Relaxed structures: P4/nmm LaSF(001) on P-3m1 La2O2S(01-11)

4 cells of LaSF(001) on 2 of La2O2S(01-11), with [100] along [2-1-10]; the film is strained by +0.1% and −3.9% in the plane and +2.1% along its normal. The learned potential PET-MAD placed the film on the substrate, for up to three pairs of terminations. DFT then relaxed up to 6 Å on each side of the interface, with the rest of the substrate held and the rest of the film rigid, and the same atoms of each slab alone.

The interface (24 F, 48 La, 24 O and 36 S atoms), relaxed in r2SCAN+rVV10:
132
Lattice="4.0424 0 0 0 15.5305 0 0 0 51.84" pbc="T T F"
O 4.039 3.503 6.805
O 2.018 11.268 6.805
La 2.016 2.421 7.338
La 4.037 10.186 7.338
S 4.04 0.064 7.388
S 2.019 7.83 7.388
La 4.04 5.593 7.754
La 2.019 13.358 7.754
O 2.02 4.558 8.505
O 4.042 12.323 8.505
O 2.019 1.907 9.677
O 4.041 9.672 9.677
La 4.04 0.809 10.407
La 2.018 8.575 10.407
S 4.04 6.313 10.616
S 2.019 14.078 10.616
La 2.02 4.046 10.804
La 4.041 11.811 10.804
O 0 2.962 11.515
O 2.021 10.727 11.515
O 0 0.321 12.796
O 2.021 8.086 12.796
La 0 6.994 13.551
La 2.021 14.759 13.551
S 2.021 4.735 13.718
S 0 12.5 13.718
La 0 2.476 13.884
La 2.021 10.241 13.884
O 2.021 1.384 14.64
O 0 9.149 14.64
O 0 6.508 15.921
O 2.021 14.273 15.921
La 2.021 5.415 16.676
La 0 13.181 16.676
S 0 3.157 16.843
S 2.021 10.922 16.843
La 2.021 0.898 17.009
La 0 8.663 17.009
O 2.021 7.571 17.765
O 0 15.336 17.765
O 2.084 4.93 19.035
O 3.977 12.695 19.035
La 0.07 3.838 19.782
La 1.949 11.603 19.781
S 2.043 1.592 19.993
S 4.018 9.357 19.993
La 2.091 7.091 20.142
La 3.971 14.856 20.142
O 0.09 5.987 20.863
O 1.929 13.752 20.863
O 0.222 3.355 22.153
O 1.795 11.121 22.153
La 2.185 2.304 22.955
La 3.874 10.069 22.955
S 2.261 7.712 23.117
S 3.797 15.477 23.117
La 0.297 5.51 23.224
La 1.72 13.275 23.224
O 2.49 4.376 24.15
O 3.567 12.141 24.151
S 0.93 2.178 25.684
S 1.082 9.942 25.685
S 0.804 6.214 25.994
S 1.209 13.98 25.994
La 2.802 4.206 26.546
La 3.253 11.972 26.546
La 3.115 0.332 26.789
La 2.941 8.097 26.789
F 2.999 2.287 28.251
F 0.947 4.169 28.302
F 2.917 6.146 28.335
F 3.055 10.052 28.252
F 1.065 11.934 28.302
F 3.137 13.912 28.335
F 1.046 0.378 28.354
F 0.966 8.143 28.354
La 0.967 6.142 29.925
La 1.045 13.907 29.925
La 0.999 2.295 29.953
La 1.013 10.06 29.953
S 3.027 0.337 30.798
S 3.027 4.219 30.798
S 3.027 8.102 30.798
S 3.027 11.985 30.798
S 1.006 2.278 32.908
S 1.006 6.161 32.908
S 1.006 10.043 32.908
S 1.006 13.926 32.908
La 3.027 0.337 33.769
La 3.027 4.22 33.769
La 3.027 8.102 33.769
La 3.027 11.985 33.769
F 1.006 0.337 35.399
F 3.027 2.278 35.385
F 1.006 4.22 35.399
F 3.027 6.161 35.385
F 1.006 8.102 35.399
F 3.027 10.044 35.385
F 1.006 11.985 35.399
F 3.027 13.926 35.385
La 1.006 2.278 37.016
La 1.006 6.161 37.016
La 1.006 10.043 37.016
La 1.006 13.926 37.016
S 3.027 0.337 37.876
S 3.027 4.219 37.876
S 3.027 8.102 37.876
S 3.027 11.985 37.876
S 1.006 2.278 39.986
S 1.006 6.161 39.986
S 1.006 10.043 39.986
S 1.006 13.926 39.986
La 3.03 0.336 40.846
La 3.03 4.218 40.846
La 3.03 8.101 40.846
La 3.03 11.984 40.846
F 1.012 0.335 42.494
F 3.03 2.275 42.472
F 1.012 4.217 42.494
F 3.03 6.158 42.472
F 1.012 8.1 42.494
F 3.03 10.04 42.472
F 1.012 11.983 42.494
F 3.03 13.923 42.472
La 1.01 2.276 44.132
La 1.01 6.159 44.132
La 1.01 10.042 44.132
La 1.01 13.924 44.132
S 3.03 0.34 45.063
S 3.03 4.223 45.063
S 3.03 8.105 45.063
S 3.03 11.988 45.063

The strained slab of P4/nmm LaSF(001) alone (24 F, 24 La and 24 S atoms), relaxed in r2SCAN+rVV10:
72
Lattice="4.0424 0 0 0 15.5305 0 0 0 33.6" pbc="T T F"
S 1.001 2.306 7.152
S 1.001 6.189 7.152
S 1.001 10.071 7.152
S 1.001 13.954 7.152
La 3.022 0.364 8.091
La 3.022 4.247 8.091
La 3.022 8.13 8.091
La 3.022 12.012 8.091
F 1.001 0.364 9.731
F 3.022 2.306 9.704
F 1.001 4.246 9.731
F 3.022 6.188 9.704
F 1.001 8.129 9.731
F 3.022 10.071 9.704
F 1.001 12.012 9.731
F 3.022 13.954 9.704
La 1.001 2.305 11.344
La 1.001 6.188 11.344
La 1.001 10.071 11.344
La 1.001 13.953 11.344
S 3.022 0.364 12.206
S 3.022 4.247 12.206
S 3.022 8.13 12.206
S 3.022 12.012 12.206
S 1 2.306 14.316
S 1 6.188 14.316
S 1 10.071 14.316
S 1 13.954 14.316
La 3.022 0.364 15.177
La 3.022 4.247 15.177
La 3.022 8.13 15.177
La 3.022 12.012 15.177
F 1 0.364 16.808
F 3.022 2.306 16.793
F 1 4.247 16.808
F 3.022 6.189 16.793
F 1 8.13 16.808
F 3.022 10.071 16.793
F 1 12.012 16.808
F 3.022 13.954 16.793
La 1 2.306 18.424
La 1 6.188 18.424
La 1 10.071 18.424
La 1 13.953 18.424
S 3.022 0.364 19.284
S 3.022 4.247 19.284
S 3.022 8.13 19.284
S 3.022 12.012 19.284
S 1 2.306 21.395
S 1 6.188 21.395
S 1 10.071 21.395
S 1 13.954 21.395
La 3.025 0.363 22.255
La 3.025 4.246 22.255
La 3.025 8.129 22.255
La 3.025 12.011 22.255
F 1.007 0.362 23.902
F 3.025 2.303 23.88
F 1.007 4.245 23.902
F 3.025 6.185 23.88
F 1.007 8.127 23.902
F 3.025 10.068 23.88
F 1.007 12.01 23.902
F 3.025 13.95 23.88
La 1.005 2.304 25.54
La 1.005 6.186 25.54
La 1.005 10.069 25.54
La 1.005 13.952 25.54
S 3.025 0.368 26.472
S 3.025 4.25 26.472
S 3.025 8.133 26.472
S 3.025 12.015 26.472
